Relaxed structures: BaSbAs2

Shear strain was applied to BaSbAs2 between [010] and [100]. The strain is the decrease of the right angle between them, in hundredths of a radian. Indices refer to the conventional cell of the ordered crystal (C2/m). Only the atoms relaxed in the strained cells.

BaSbAs2 (C2/m), +2.25% shear strain between [010] and [100], relaxed in r2SCAN (VASP):
{"group": "P-1", "cell": {"a": 6.294, "b": 6.499, "c": 6.642, "alpha": 75.55, "beta": 72.08, "gamma": 72.32}, "sites": [["As", "2i", 0.183, 0.3764, 0.9209], ["As", "2i", 0.1858, 0.9239, 0.3794], ["Ba", "2i", 0.323, 0.8451, 0.8435], ["Sb", "2i", 0.2268, 0.498, 0.5009]]}

BaSbAs2 (C2/m), +2.25% shear strain between [010] and [100], relaxed in PBEsol (VASP):
{"group": "P-1", "cell": {"a": 6.176, "b": 6.372, "c": 6.513, "alpha": 75.17, "beta": 72.15, "gamma": 72.38}, "sites": [["As", "2i", 0.1859, 0.3692, 0.9277], ["As", "2i", 0.1887, 0.9311, 0.3726], ["Ba", "2i", 0.32, 0.8444, 0.8439], ["Sb", "2i", 0.2346, 0.4924, 0.4951]]}

BaSbAs2 (C2/m), +4.5% shear strain between [010] and [100], relaxed in r2SCAN (VASP):
{"group": "P-1", "cell": {"a": 6.295, "b": 6.427, "c": 6.714, "alpha": 75.54, "beta": 71.96, "gamma": 72.43}, "sites": [["As", "2i", 0.1814, 0.3747, 0.9199], ["As", "2i", 0.187, 0.9257, 0.381], ["Ba", "2i", 0.3238, 0.8455, 0.8422], ["Sb", "2i", 0.2266, 0.4968, 0.5025]]}

BaSbAs2 (C2/m), +4.5% shear strain between [010] and [100], relaxed in PBEsol (VASP):
{"group": "P-1", "cell": {"a": 6.176, "b": 6.303, "c": 6.583, "alpha": 75.16, "beta": 72.03, "gamma": 72.5}, "sites": [["As", "2i", 0.1842, 0.3675, 0.9263], ["As", "2i", 0.1899, 0.933, 0.3744], ["Ba", "2i", 0.3206, 0.8443, 0.8431], ["Sb", "2i", 0.2345, 0.4909, 0.4965]]}

BaSbAs2 (C2/m), +6.75% shear strain between [010] and [100], relaxed in r2SCAN (VASP):
{"group": "P-1", "cell": {"a": 6.295, "b": 6.356, "c": 6.785, "alpha": 75.52, "beta": 71.84, "gamma": 72.55}, "sites": [["As", "2i", 0.1796, 0.3732, 0.9187], ["As", "2i", 0.1882, 0.9273, 0.3829], ["Ba", "2i", 0.3248, 0.8455, 0.8409], ["Sb", "2i", 0.2266, 0.495, 0.5039]]}

BaSbAs2 (C2/m), +6.75% shear strain between [010] and [100], relaxed in PBEsol (VASP):
{"group": "P-1", "cell": {"a": 6.176, "b": 6.233, "c": 6.653, "alpha": 75.14, "beta": 71.9, "gamma": 72.61}, "sites": [["As", "2i", 0.1824, 0.3658, 0.9254], ["As", "2i", 0.191, 0.9349, 0.3763], ["Ba", "2i", 0.3218, 0.844, 0.842], ["Sb", "2i", 0.2344, 0.4893, 0.4982]]}
